Relaxed structures from a DFT study of these cases:
- bulk wurtzite AlN; stress-free
- bulk rock-salt TiC; stress-free
- a shorted capacitor of wurtzite AlN (0001) between Ti-ended TiC(111) electrodes; 8 cation planes thick, rock-salt TiC strained to fit the film, abrupt single-domain model

They can include metastable forms, forms that only their symmetry keeps from distorting, and reference structures, such as a clean host or a free molecule. Many lattices were held, and may come from another functional. Learned potentials proposed many of the starting structures, and made any amorphous part.

A periodic stack of film and electrode (8 Al, 3 C, 8 N and 4 Ti atoms), relaxed in r2SCAN+rVV10 with its third lattice vector free:
23
Lattice="3.1007 0 0 -1.5503 2.6853 0 0.0015 1.7952 29.5494" pbc="T T T"
Al -0.001 0.009 0.003
N 1.548 2.695 1.892
Al 1.547 0.904 2.489
N 1.546 0.904 4.378
Al 1.546 2.694 4.977
N 1.547 2.693 6.866
Al 1.547 0.902 7.465
N 1.547 0.901 9.354
Al 1.547 2.691 9.952
N 1.549 2.69 11.841
Al 1.549 0.9 12.439
N 1.549 0.899 14.329
Al 1.549 2.689 14.929
N 1.549 2.688 16.827
Al -0.002 1.793 17.465
Ti 1.553 2.687 19.811
C 0.001 3.582 20.877
Ti 0.002 1.792 22.197
C 1.551 2.688 23.4
Ti 0.001 3.585 24.566
C 0 1.796 25.955
Ti 1.549 2.693 26.93
N 1.55 2.699 28.96
